Relaxed crystal structures

Ga2GeI8 (C2/m), relaxed in r2SCAN+rVV10:
{"group": "C2/m", "cell": {"a": 14.621, "b": 8.771, "c": 6.878, "beta": 91.98}, "sites": [["Ga", "4i", 0.1746, 0, 0.6212], ["Ge", "2a", 0, 0, 0], ["I", "4i", 0.1761, 0, 0.2471], ["I", "4i", 0.339, 0, 0.7429], ["I", "8j", 0.0857, 0.2338, 0.75]]}
